Relaxed structures from a DFT study of interstitial S inside the layer in free-standing monolayer MoS2 (2H) under 4% biaxial tension

They can include metastable forms and reference structures, such as a clean host or a free molecule. Learned potentials proposed many of the starting structures, and made any amorphous part.

A slab (Mo36S73, charge +2), relaxed in r2SCAN+rVV10:
109
Lattice="19.7951 0 0 -9.8976 17.1431 0 0 0 19" pbc="T T F"
S 0 2.078 7.919
S -6.448 13.247 7.918
S 6.448 13.246 7.917
S 3.325 1.949 7.985
S 6.616 1.914 7.984
S 9.898 1.91 7.98
S 13.18 1.914 7.983
S 16.47 1.949 7.985
S -1.663 4.813 7.979
S 1.663 4.813 7.979
S 4.962 4.775 7.979
S 8.254 4.758 7.98
S 11.542 4.758 7.98
S 14.833 4.775 7.979
S -3.296 7.621 7.978
S 0 7.633 7.977
S 3.296 7.62 7.978
S 6.593 7.6 7.979
S 9.898 7.598 7.983
S 13.202 7.6 7.979
S -4.911 10.438 7.979
S 4.911 10.438 7.979
S 8.222 10.43 7.985
S 11.573 10.431 7.984
S -1.637 10.469 7.977
S 1.637 10.469 7.977
S 9.897 13.196 7.97
S -3.248 13.319 7.979
S 0 13.329 7.978
S 3.248 13.319 7.979
S -4.897 16.191 7.985
S -1.631 16.195 7.979
S 1.631 16.195 7.979
S 4.897 16.191 7.985
S -8.13 16.259 7.971
S 8.131 16.259 7.97
Mo 3.383 0.048 9.5
Mo 6.631 0.004 9.502
Mo 9.898 0.007 9.502
Mo 13.164 0.004 9.501
Mo 16.413 0.048 9.499
Mo 0 0.326 9.5
Mo -1.651 2.925 9.501
Mo 1.651 2.925 9.501
Mo 4.969 2.882 9.502
Mo 8.257 2.862 9.502
Mo 11.538 2.862 9.502
Mo 14.826 2.882 9.501
Mo 0 5.747 9.502
Mo 3.312 5.733 9.502
Mo 6.605 5.71 9.502
Mo 9.898 5.703 9.502
Mo 13.19 5.71 9.502
Mo 16.483 5.733 9.502
Mo 8.236 8.54 9.501
Mo 11.559 8.54 9.501
Mo -1.646 8.573 9.503
Mo 1.647 8.573 9.503
Mo 4.939 8.55 9.502
Mo 14.856 8.55 9.502
Mo 9.898 11.331 9.499
Mo -6.54 11.393 9.5
Mo -3.271 11.412 9.502
Mo 0 11.425 9.503
Mo 3.271 11.412 9.502
Mo 6.54 11.393 9.5
Mo -7.966 14.122 9.499
Mo 7.964 14.122 9.499
Mo -4.889 14.252 9.501
Mo -1.627 14.287 9.502
Mo 1.627 14.287 9.502
Mo 4.889 14.252 9.5
S 9.896 15.238 9.499
S 3.325 1.948 11.017
S 6.615 1.914 11.021
S 9.898 1.91 11.025
S 13.18 1.914 11.02
S 16.47 1.948 11.016
S -1.663 4.812 11.024
S 1.663 4.812 11.025
S 4.962 4.774 11.026
S 8.254 4.758 11.025
S 11.542 4.758 11.025
S 14.833 4.774 11.025
S -3.296 7.621 11.027
S 0 7.633 11.028
S 3.296 7.621 11.027
S 6.594 7.601 11.025
S 9.898 7.599 11.02
S 13.201 7.601 11.025
S -4.912 10.439 11.024
S 4.912 10.439 11.024
S 8.223 10.432 11.016
S 11.572 10.432 11.016
S -1.637 10.469 11.028
S 1.638 10.469 11.028
S 9.897 13.196 11.028
S -3.249 13.32 11.024
S 0 13.329 11.027
S 3.249 13.32 11.024
S -4.898 16.19 11.016
S -1.632 16.195 11.026
S 1.632 16.195 11.025
S 4.898 16.191 11.016
S -8.13 16.258 11.029
S 8.129 16.259 11.028
S 0 2.076 11.083
S -6.45 13.247 11.081
S 6.449 13.247 11.082

A slab (Mo36S73, charge +2), relaxed in r2SCAN+rVV10:
109
Lattice="19.7951 0 0 -9.8976 17.1431 0 0 0 19" pbc="T T F"
S -7.902 15.992 7.674
S -1.652 4.996 7.916
S 4.746 16.077 7.916
S 16.671 1.804 8.045
S 3.272 1.932 8.008
S 6.615 1.915 7.975
S 9.912 1.913 7.981
S 13.231 1.906 7.989
S -0.015 2.166 7.963
S 14.863 4.732 7.989
S 4.971 4.764 7.986
S 8.266 4.762 7.979
S 11.562 4.754 7.981
S 1.674 4.879 7.973
S 3.318 7.647 7.975
S 6.616 7.61 7.977
S 9.907 7.605 7.979
S 13.197 7.603 7.982
S -3.317 7.672 7.976
S 0.013 7.707 7.971
S 4.935 10.446 7.975
S -4.941 10.465 7.977
S -1.652 10.494 7.972
S 1.637 10.484 7.97
S 8.258 10.457 7.986
S 11.547 10.458 7.975
S -6.535 13.272 7.987
S -3.268 13.316 7.966
S -0.016 13.327 7.972
S 3.231 13.279 7.971
S 6.51 13.254 7.973
S 9.861 13.344 8.008
S 8.015 16.074 7.963
S -4.864 16.168 7.987
S -1.636 16.191 7.977
S 1.596 16.181 7.976
Mo 6.642 0.013 9.499
Mo 9.885 0.004 9.5
Mo 18.549 0.72 9.502
Mo 14.896 2.829 9.501
Mo 4.964 2.853 9.499
Mo 8.262 2.862 9.5
Mo 11.569 2.854 9.501
Mo 1.682 3.022 9.5
Mo -1.597 3.25 9.501
Mo 6.62 5.715 9.5
Mo 9.913 5.706 9.5
Mo 13.211 5.698 9.501
Mo -3.308 5.785 9.501
Mo 0.007 5.838 9.501
Mo 3.327 5.761 9.5
Mo -1.653 8.615 9.5
Mo 1.662 8.609 9.5
Mo 4.962 8.564 9.5
Mo 8.259 8.553 9.5
Mo 11.55 8.558 9.5
Mo 14.837 8.581 9.5
Mo -3.291 11.43 9.5
Mo -0.009 11.434 9.5
Mo 3.273 11.4 9.5
Mo 6.572 11.382 9.5
Mo 9.91 11.419 9.5
Mo 13.208 11.386 9.499
Mo -4.885 14.249 9.499
Mo 4.846 14.218 9.501
Mo 8.122 14.177 9.5
Mo -8.138 14.276 9.499
Mo -1.646 14.279 9.5
Mo 1.61 14.267 9.5
S -8.904 16.57 9.501
Mo 6.285 16.902 9.501
Mo -6.535 17.054 9.499
Mo 3.234 17.116 9.501
S 16.67 1.804 10.958
S 3.272 1.931 10.991
S 6.615 1.914 11.024
S 9.911 1.913 11.019
S 13.231 1.905 11.013
S -0.015 2.168 11.039
S 14.863 4.733 11.013
S 4.971 4.764 11.013
S 8.266 4.762 11.021
S 11.561 4.754 11.021
S 1.675 4.879 11.027
S 3.319 7.647 11.025
S 6.616 7.609 11.023
S 9.907 7.605 11.021
S 13.197 7.604 11.019
S -3.317 7.672 11.025
S 0.014 7.707 11.03
S 4.935 10.446 11.025
S -4.942 10.466 11.023
S -1.652 10.495 11.028
S 1.637 10.484 11.03
S 8.258 10.457 11.014
S 11.548 10.458 11.024
S -6.535 13.272 11.011
S -3.268 13.316 11.033
S -0.017 13.327 11.028
S 3.23 13.279 11.03
S 6.51 13.254 11.027
S 9.862 13.344 10.991
S 8.013 16.073 11.039
S -4.864 16.167 11.011
S -1.637 16.19 11.023
S 1.595 16.18 11.025
S -1.652 4.996 11.086
S 4.745 16.076 11.086
S -7.897 15.989 11.326

A slab (Mo36S73, charge +2), relaxed in r2SCAN+rVV10:
109
Lattice="19.7951 0 0 -9.8976 17.1431 0 0 0 19" pbc="T T F"
S -1.646 5.015 7.916
S 4.713 16.06 7.916
S 7.935 16.062 7.936
S 16.646 1.822 8.04
S 6.627 1.912 7.986
S 9.909 1.906 7.98
S 13.22 1.9 7.987
S 3.33 1.963 7.987
S -0.032 2.152 7.978
S 11.56 4.743 7.981
S 14.862 4.733 7.986
S 4.972 4.787 7.983
S 8.264 4.755 7.978
S 1.677 4.86 7.985
S 6.609 7.603 7.979
S 9.903 7.583 7.978
S 13.199 7.587 7.978
S -3.319 7.676 7.976
S 0.015 7.716 7.971
S 3.314 7.652 7.975
S 4.935 10.447 7.978
S 8.244 10.421 7.979
S 11.548 10.416 7.979
S -4.948 10.459 7.974
S -1.661 10.5 7.971
S 1.631 10.489 7.972
S -6.546 13.247 7.959
S 9.886 13.248 7.984
S -3.294 13.322 7.978
S -0.029 13.329 7.973
S 3.224 13.271 7.97
S 6.525 13.25 7.979
S -8.031 16.152 7.984
S -4.859 16.173 7.966
S -1.639 16.186 7.97
S 1.58 16.173 7.975
Mo 3.482 0.047 9.5
Mo 18.474 0.758 9.499
Mo 11.564 2.844 9.501
Mo 14.883 2.833 9.5
Mo 4.977 2.885 9.501
Mo 8.27 2.861 9.501
Mo 1.704 2.971 9.5
Mo -1.597 3.273 9.499
Mo 6.62 5.712 9.502
Mo 9.91 5.692 9.501
Mo 13.211 5.689 9.5
Mo -3.31 5.791 9.5
Mo 3.325 5.773 9.501
Mo 0.011 5.851 9.5
Mo 8.254 8.534 9.501
Mo 11.552 8.525 9.501
Mo -1.655 8.623 9.501
Mo 1.661 8.616 9.501
Mo 4.958 8.565 9.502
Mo 14.83 8.577 9.5
Mo 9.895 11.348 9.501
Mo -3.305 11.425 9.5
Mo -0.019 11.438 9.501
Mo 3.27 11.4 9.502
Mo 6.579 11.374 9.501
Mo 13.205 11.38 9.5
Mo -8.14 14.135 9.499
Mo 4.837 14.205 9.501
Mo 8.147 14.163 9.5
Mo -4.931 14.257 9.5
Mo -1.656 14.286 9.501
Mo 1.603 14.262 9.501
S 10.299 16.195 9.499
Mo 6.241 16.906 9.5
Mo -3.251 17.133 9.5
Mo -0.023 17.14 9.501
Mo 3.213 17.109 9.5
S 16.646 1.822 10.959
S 6.626 1.912 11.016
S 9.909 1.906 11.022
S 13.221 1.9 11.014
S 3.329 1.963 11.013
S -0.032 2.151 11.021
S 11.56 4.743 11.02
S 14.862 4.733 11.014
S 4.971 4.787 11.019
S 8.265 4.754 11.025
S 1.676 4.859 11.016
S 6.609 7.602 11.025
S 9.904 7.583 11.024
S 13.2 7.587 11.023
S -3.319 7.675 11.024
S 0.014 7.715 11.031
S 3.313 7.651 11.029
S 4.935 10.448 11.026
S 8.245 10.422 11.023
S 11.548 10.416 11.022
S -4.949 10.459 11.026
S -1.661 10.5 11.03
S 1.631 10.489 11.031
S -6.546 13.247 11.041
S 9.887 13.249 11.016
S -3.295 13.322 11.023
S -0.029 13.329 11.029
S 3.224 13.272 11.032
S 6.526 13.251 11.022
S -8.031 16.151 11.015
S -4.86 16.173 11.034
S -1.639 16.186 11.031
S 1.58 16.174 11.027
S -1.646 5.015 11.084
S 4.714 16.061 11.084
S 7.936 16.063 11.063

A slab (Mo36S73, charge +2, net moment 2 μB), relaxed in r2SCAN+rVV10:
109
Lattice="19.7951 0 0 -9.8976 17.1431 0 0 0 19" pbc="T T F"
S -1.646 4.993 7.914
S 4.716 16.044 7.918
S 16.66 1.796 8.043
S 6.653 1.929 7.986
S 9.93 1.91 7.981
S 13.234 1.892 7.988
S 3.364 1.984 7.991
S -0.007 2.136 7.984
S 11.572 4.749 7.982
S 14.869 4.723 7.989
S 4.989 4.802 7.981
S 8.282 4.767 7.981
S 1.681 4.864 7.986
S 3.301 7.644 7.976
S 6.612 7.615 7.982
S 9.91 7.6 7.981
S 13.2 7.594 7.98
S -3.323 7.664 7.977
S 0.002 7.701 7.971
S 4.899 10.424 7.975
S 8.23 10.44 7.984
S 11.539 10.441 7.984
S -4.952 10.459 7.975
S -1.674 10.489 7.972
S 1.608 10.474 7.973
S 6.45 13.206 7.963
S -6.546 13.257 7.962
S -3.296 13.322 7.98
S -0.043 13.32 7.972
S 3.189 13.257 7.97
S 9.883 13.295 8.005
S 7.96 16.027 7.963
S -7.978 16.198 7.971
S -4.825 16.182 7.962
S -1.623 16.19 7.972
S 1.586 16.167 7.976
Mo 6.67 0.008 9.5
Mo 9.888 0 9.501
Mo 3.551 0.071 9.5
Mo 18.492 0.73 9.499
Mo 11.581 2.847 9.501
Mo 14.894 2.82 9.5
Mo 5.001 2.905 9.501
Mo 8.296 2.87 9.501
Mo 1.72 2.996 9.5
Mo -1.589 3.25 9.5
Mo 6.632 5.726 9.502
Mo 9.924 5.705 9.501
Mo 13.22 5.692 9.5
Mo -3.305 5.777 9.5
Mo 0.005 5.836 9.5
Mo 3.335 5.77 9.501
Mo 8.257 8.55 9.502
Mo 11.555 8.542 9.501
Mo -1.663 8.611 9.501
Mo 1.644 8.602 9.501
Mo 4.939 8.554 9.502
Mo 14.83 8.575 9.5
Mo 6.53 11.348 9.502
Mo -3.311 11.424 9.5
Mo -0.036 11.428 9.501
Mo 3.242 11.383 9.502
Mo 9.879 11.38 9.5
Mo 13.207 11.39 9.5
Mo 8.047 14.091 9.5
Mo -8.124 14.176 9.499
Mo 4.797 14.184 9.501
Mo -4.926 14.268 9.5
Mo -1.657 14.284 9.501
Mo 1.583 14.253 9.501
S -9.393 16.27 9.499
Mo 6.25 16.876 9.5
Mo 3.222 17.1 9.501
S 16.661 1.797 10.957
S 6.653 1.929 11.016
S 9.93 1.91 11.021
S 13.235 1.893 11.013
S 3.363 1.984 11.009
S -0.008 2.136 11.015
S 11.573 4.749 11.02
S 14.869 4.723 11.012
S 4.989 4.801 11.022
S 8.282 4.767 11.021
S 1.681 4.863 11.015
S 3.301 7.643 11.028
S 6.612 7.614 11.022
S 9.911 7.601 11.022
S 13.2 7.594 11.021
S -3.323 7.664 11.024
S 0.001 7.7 11.03
S 4.9 10.424 11.029
S 8.231 10.44 11.018
S 11.539 10.442 11.017
S -4.953 10.459 11.026
S -1.675 10.489 11.029
S 1.607 10.474 11.031
S 6.451 13.207 11.04
S -6.546 13.257 11.038
S -3.297 13.323 11.021
S -0.043 13.32 11.03
S 3.189 13.257 11.033
S 9.884 13.296 10.995
S 7.96 16.027 11.037
S -7.978 16.198 11.027
S -4.825 16.182 11.038
S -1.623 16.19 11.029
S 1.586 16.168 11.026
S -1.647 4.992 11.086
S 4.717 16.045 11.084

A slab (Mo36S73), relaxed in r2SCAN+rVV10:
109
Lattice="19.7951 0 0 -9.8976 17.1431 0 0 0 19" pbc="T T F"
S 6.601 1.906 7.849
S 9.898 1.903 7.826
S 13.195 1.906 7.848
S 4.942 4.779 7.847
S 8.247 4.763 7.827
S 11.55 4.763 7.826
S 14.854 4.779 7.845
S 6.581 7.617 7.847
S 9.898 7.617 7.85
S 13.216 7.617 7.846
S -1.638 16.176 7.846
S 1.639 16.176 7.845
S 3.292 1.934 7.921
S 16.505 1.935 7.919
S -1.642 4.768 7.899
S 1.644 4.767 7.9
S -3.287 7.626 7.859
S 0.001 7.622 7.868
S 3.289 7.625 7.86
S -4.94 10.479 7.899
S -1.646 10.475 7.867
S 1.648 10.474 7.868
S 4.942 10.479 7.9
S 8.219 10.469 7.921
S 11.578 10.469 7.921
S -3.297 13.325 7.899
S 0.001 13.32 7.859
S 3.299 13.324 7.899
S -4.926 16.168 7.921
S 4.928 16.169 7.919
S 0.001 1.919 7.989
S -6.585 13.326 7.989
S 6.587 13.326 7.989
S 9.898 13.319 8.201
S -8.235 16.198 8.201
S 8.236 16.199 8.2
Mo 8.258 2.863 9.347
Mo 11.539 2.863 9.346
Mo 9.898 5.704 9.347
Mo 6.649 0.001 9.38
Mo 9.898 0.001 9.356
Mo 13.147 0.001 9.38
Mo 4.976 2.899 9.381
Mo 14.821 2.9 9.38
Mo -3.305 5.736 9.385
Mo 0.001 5.745 9.407
Mo 3.307 5.736 9.386
Mo 6.6 5.714 9.357
Mo 13.197 5.714 9.356
Mo 8.225 8.527 9.381
Mo 11.572 8.528 9.381
Mo -4.932 8.555 9.385
Mo -1.643 8.575 9.386
Mo 1.645 8.575 9.386
Mo 4.934 8.555 9.386
Mo -3.271 11.413 9.407
Mo 0.001 11.422 9.386
Mo 3.273 11.413 9.407
Mo -1.626 14.281 9.385
Mo 1.629 14.281 9.385
Mo 3.445 0.083 9.481
Mo 16.352 0.084 9.479
Mo -1.647 2.918 9.471
Mo 1.649 2.918 9.472
Mo 9.898 11.262 9.481
Mo -6.544 11.399 9.472
Mo 6.547 11.399 9.472
Mo -4.896 14.254 9.471
Mo 4.898 14.254 9.471
Mo 0 0.264 9.729
Mo -8.019 14.154 9.729
Mo 8.02 14.155 9.729
S 9.899 15.238 10.55
S 6.637 1.926 10.881
S 9.899 1.914 10.866
S 13.16 1.926 10.88
S -1.669 4.841 10.939
S 1.67 4.841 10.939
S 4.974 4.792 10.894
S 8.257 4.757 10.866
S 11.54 4.757 10.866
S 14.823 4.792 10.893
S -3.292 7.623 10.906
S 0.001 7.642 10.916
S 3.293 7.623 10.907
S 6.585 7.583 10.895
S 9.899 7.576 10.882
S 13.212 7.583 10.894
S -4.888 10.419 10.939
S 4.891 10.42 10.939
S -1.628 10.464 10.916
S 1.63 10.465 10.916
S -3.219 13.311 10.939
S 0.001 13.326 10.906
S 3.221 13.311 10.939
S -1.611 16.196 10.893
S 1.613 16.197 10.893
S 3.384 2.011 10.955
S 16.412 2.012 10.953
S 8.198 10.35 10.955
S 11.599 10.35 10.954
S -4.812 16.21 10.954
S 4.815 16.21 10.953
S 0 2.152 11.122
S -6.383 13.21 11.122
S 6.386 13.21 11.122
S 9.898 12.882 11.174
S -7.854 16.414 11.173
S 7.857 16.417 11.171

A slab (Mo36S73, net moment 2 μB), relaxed in r2SCAN+rVV10:
109
Lattice="19.7951 0 0 -9.8976 17.1431 0 0 0 19" pbc="T T F"
S -7.832 15.95 7.645
S -1.646 5.002 7.92
S 4.743 16.068 7.92
S 16.67 1.805 8.046
S 3.262 1.883 8.027
S 6.604 1.912 7.984
S 9.91 1.912 7.984
S 13.234 1.902 7.989
S -0.005 2.161 7.972
S 14.868 4.732 7.989
S 4.954 4.765 7.991
S 8.259 4.761 7.984
S 11.56 4.755 7.985
S 1.669 4.915 7.963
S 6.608 7.613 7.983
S 9.904 7.61 7.984
S 13.197 7.604 7.984
S -3.315 7.672 7.976
S 0.008 7.724 7.967
S 3.312 7.661 7.974
S 4.919 10.445 7.974
S -4.932 10.458 7.978
S -1.648 10.494 7.97
S 1.631 10.487 7.968
S 8.248 10.471 7.991
S 11.544 10.468 7.984
S 6.475 13.241 7.963
S -6.495 13.258 7.988
S -3.243 13.301 7.964
S -0.014 13.324 7.97
S 3.213 13.275 7.967
S 9.898 13.376 8.027
S -4.832 16.14 7.988
S 8.023 16.067 7.972
S -1.626 16.186 7.978
S 1.596 16.178 7.976
Mo 6.653 -0.001 9.501
Mo 9.89 0.002 9.501
Mo 18.562 0.712 9.496
Mo 14.904 2.824 9.499
Mo 4.95 2.852 9.5
Mo 8.259 2.86 9.502
Mo 11.569 2.852 9.501
Mo 1.676 3.071 9.497
Mo -1.588 3.245 9.497
Mo 6.609 5.713 9.501
Mo 9.91 5.708 9.502
Mo 13.212 5.698 9.501
Mo -3.305 5.788 9.499
Mo 3.318 5.784 9.499
Mo 0.002 5.868 9.498
Mo -4.953 8.577 9.501
Mo -1.652 8.623 9.499
Mo 1.655 8.618 9.499
Mo 4.95 8.571 9.5
Mo 8.255 8.563 9.501
Mo 11.551 8.561 9.502
Mo -6.569 11.382 9.501
Mo -3.279 11.421 9.5
Mo -0.01 11.435 9.5
Mo 3.261 11.401 9.499
Mo 6.547 11.378 9.499
Mo 9.903 11.43 9.5
Mo -4.846 14.227 9.501
Mo 4.816 14.207 9.498
Mo 8.076 14.156 9.497
Mo -8.079 14.281 9.5
Mo -1.633 14.273 9.5
Mo 1.604 14.263 9.499
S -8.89 16.56 9.5
Mo 6.294 16.897 9.497
Mo -6.511 17 9.5
Mo 3.232 17.112 9.499
S 16.671 1.804 10.949
S 3.26 1.884 10.971
S 6.603 1.912 11.019
S 9.911 1.912 11.018
S 13.235 1.901 11.01
S -0.005 2.161 11.022
S 14.869 4.731 11.01
S 4.952 4.765 11.01
S 8.258 4.761 11.019
S 11.561 4.754 11.018
S 1.667 4.914 11.034
S 6.607 7.614 11.018
S 9.904 7.611 11.019
S 13.198 7.604 11.018
S -3.314 7.671 11.023
S 0.008 7.723 11.031
S 3.311 7.66 11.025
S 4.919 10.446 11.025
S -4.932 10.458 11.024
S -1.647 10.493 11.03
S 1.631 10.487 11.03
S 8.247 10.472 11.01
S 11.543 10.469 11.018
S 6.475 13.242 11.033
S -6.496 13.259 11.013
S -3.242 13.301 11.037
S -0.013 13.323 11.03
S 3.214 13.275 11.031
S 9.896 13.378 10.971
S -4.833 16.14 11.013
S 8.023 16.067 11.021
S -1.626 16.186 11.024
S 1.597 16.178 11.023
S -1.645 5.001 11.076
S 4.744 16.068 11.075
S -7.833 15.951 11.355

A slab (Mo36S73, net moment 2 μB), relaxed in r2SCAN+rVV10:
109
Lattice="19.7951 0 0 -9.8976 17.1431 0 0 0 19" pbc="T T F"
S -7.786 15.924 7.639
S -1.672 4.949 7.899
S 1.653 4.857 7.944
S 3.311 7.64 7.929
S 6.611 7.611 7.941
S -3.317 7.666 7.935
S 0.004 7.693 7.923
S -4.929 10.456 7.943
S -1.642 10.485 7.928
S 1.641 10.481 7.921
S 4.936 10.455 7.929
S -3.238 13.298 7.931
S -0.005 13.322 7.928
S 3.237 13.292 7.923
S 6.517 13.282 7.944
S 4.775 16.116 7.899
S -1.623 16.182 7.943
S 1.599 16.182 7.935
S 3.243 1.871 8.011
S 6.598 1.904 7.956
S 9.9 1.914 7.955
S 13.203 1.915 7.963
S 16.52 1.89 8.016
S -0.05 2.104 8.006
S 4.952 4.743 7.955
S 8.254 4.759 7.951
S 11.55 4.76 7.959
S 14.84 4.751 7.963
S 9.902 7.614 7.951
S 13.189 7.611 7.955
S 8.265 10.482 7.955
S 11.548 10.476 7.956
S -6.492 13.254 7.972
S 9.898 13.398 8.01
S -4.827 16.137 7.972
S 8.05 16.133 8.006
Mo 1.656 8.604 9.449
Mo 3.274 11.406 9.449
Mo 4.944 2.837 9.477
Mo 14.863 2.847 9.481
Mo 8.249 2.859 9.472
Mo 11.548 2.858 9.478
Mo 1.643 3.017 9.493
Mo -1.633 3.166 9.481
Mo 6.603 5.711 9.464
Mo 9.899 5.713 9.472
Mo 13.196 5.712 9.478
Mo -3.32 5.791 9.463
Mo -0.01 5.835 9.458
Mo 3.313 5.758 9.458
Mo -4.951 8.578 9.466
Mo -1.649 8.61 9.455
Mo 4.953 8.568 9.451
Mo 8.253 8.568 9.464
Mo 11.546 8.568 9.472
Mo -6.561 11.374 9.476
Mo -3.27 11.415 9.464
Mo 0.001 11.427 9.453
Mo 6.567 11.394 9.458
Mo 9.913 11.442 9.477
Mo -4.834 14.219 9.478
Mo 4.839 14.233 9.458
Mo 8.106 14.211 9.493
Mo -8.067 14.274 9.497
Mo -1.624 14.267 9.464
Mo 1.616 14.266 9.455
Mo -6.498 16.991 9.497
Mo 6.339 16.973 9.481
Mo -3.234 17.137 9.476
Mo -0.008 17.141 9.466
Mo 3.222 17.121 9.463
S -8.859 16.543 9.558
Mo 18.769 0.592 9.693
S 16.618 1.834 10.945
S 3.258 1.885 10.967
S 6.604 1.908 10.994
S 9.897 1.907 10.989
S 13.202 1.899 10.989
S 4.949 4.758 10.976
S 8.248 4.764 10.987
S 11.545 4.762 10.994
S 14.854 4.759 10.989
S 1.662 4.899 10.99
S -1.672 4.975 11.024
S 3.31 7.648 10.974
S 6.602 7.616 10.977
S 9.895 7.617 10.987
S 13.194 7.617 10.989
S -3.309 7.67 10.986
S 0.008 7.7 10.983
S -4.918 10.451 10.993
S -1.633 10.482 10.985
S 1.644 10.479 10.978
S 4.929 10.451 10.974
S 8.25 10.477 10.976
S 11.546 10.469 10.994
S -6.476 13.238 10.996
S -3.224 13.289 11.006
S 0.003 13.316 10.985
S 3.233 13.285 10.983
S 6.486 13.253 10.99
S 9.893 13.378 10.968
S -4.806 16.131 10.996
S 4.753 16.102 11.025
S -1.613 16.176 10.994
S 1.6 16.172 10.986
S -0.013 2.272 11.109
S 7.923 16.017 11.109
S -7.779 15.919 11.361

A slab (Mo36S73, charge +1, net moment 1 μB), relaxed in r2SCAN+rVV10:
109
Lattice="19.7951 0 0 -9.8976 17.1431 0 0 0 19" pbc="T T F"
S 3.31 1.938 7.935
S 6.607 1.91 7.895
S 9.898 1.908 7.881
S 13.188 1.91 7.895
S 16.486 1.937 7.935
S 0 1.999 7.923
S -1.654 4.791 7.908
S 1.654 4.791 7.908
S 4.954 4.775 7.887
S 8.251 4.76 7.881
S 11.544 4.76 7.881
S 14.841 4.774 7.887
S -3.293 7.622 7.887
S 0 7.628 7.888
S 3.294 7.622 7.887
S 6.59 7.608 7.887
S 9.898 7.609 7.895
S 13.205 7.608 7.887
S -4.926 10.458 7.908
S -1.641 10.472 7.888
S 1.642 10.472 7.888
S 4.926 10.458 7.908
S 8.225 10.451 7.935
S 11.571 10.451 7.934
S -6.516 13.286 7.922
S -3.271 13.323 7.908
S 0 13.327 7.886
S 3.272 13.323 7.908
S 6.517 13.286 7.922
S -4.915 16.183 7.934
S -1.636 16.189 7.887
S 1.636 16.189 7.887
S 4.916 16.183 7.935
S 9.898 13.257 8.073
S -8.182 16.229 8.073
S 8.183 16.229 8.073
Mo 6.64 0.002 9.42
Mo 9.898 0.004 9.405
Mo 13.156 0.002 9.42
Mo 4.972 2.891 9.42
Mo 8.257 2.862 9.403
Mo 11.538 2.862 9.403
Mo 14.824 2.891 9.42
Mo -3.309 5.735 9.414
Mo 0 5.748 9.422
Mo 3.309 5.735 9.414
Mo 6.602 5.712 9.405
Mo 9.898 5.704 9.403
Mo 13.193 5.712 9.405
Mo 8.23 8.534 9.42
Mo 11.566 8.534 9.42
Mo -4.935 8.552 9.414
Mo -1.645 8.574 9.41
Mo 1.645 8.574 9.41
Mo 4.936 8.552 9.414
Mo -3.269 11.411 9.422
Mo 0 11.423 9.41
Mo 3.27 11.412 9.422
Mo -1.626 14.284 9.413
Mo 1.627 14.284 9.413
Mo 3.411 0.064 9.479
Mo 16.385 0.064 9.479
Mo -1.649 2.926 9.46
Mo 1.65 2.926 9.46
Mo 9.898 11.3 9.479
Mo -6.538 11.394 9.459
Mo 6.539 11.394 9.459
Mo -4.889 14.251 9.459
Mo 4.889 14.251 9.459
Mo 0 0.305 9.586
Mo -7.983 14.133 9.586
Mo 7.984 14.133 9.586
S 9.898 15.238 10.016
S 6.626 1.92 10.93
S 9.898 1.911 10.923
S 13.17 1.92 10.93
S 4.965 4.786 10.934
S 8.254 4.759 10.923
S 11.542 4.758 10.923
S 14.83 4.786 10.934
S -3.292 7.623 10.935
S 0 7.64 10.938
S 3.292 7.623 10.935
S 6.586 7.593 10.934
S 9.898 7.588 10.93
S 13.21 7.592 10.934
S -1.632 10.466 10.938
S 1.632 10.466 10.938
S 0 13.325 10.935
S -1.62 16.193 10.934
S 1.62 16.193 10.934
S 3.351 1.988 10.966
S 16.444 1.988 10.966
S -1.666 4.833 10.951
S 1.666 4.833 10.952
S -4.895 10.427 10.951
S 4.896 10.427 10.951
S 8.202 10.39 10.966
S 11.594 10.39 10.965
S -3.229 13.312 10.951
S 3.23 13.312 10.951
S -4.85 16.193 10.966
S 4.851 16.194 10.966
S 0 2.129 11.075
S 9.898 13.015 11.119
S -6.404 13.221 11.074
S 6.405 13.221 11.074
S -7.971 16.349 11.119
S 7.973 16.35 11.119
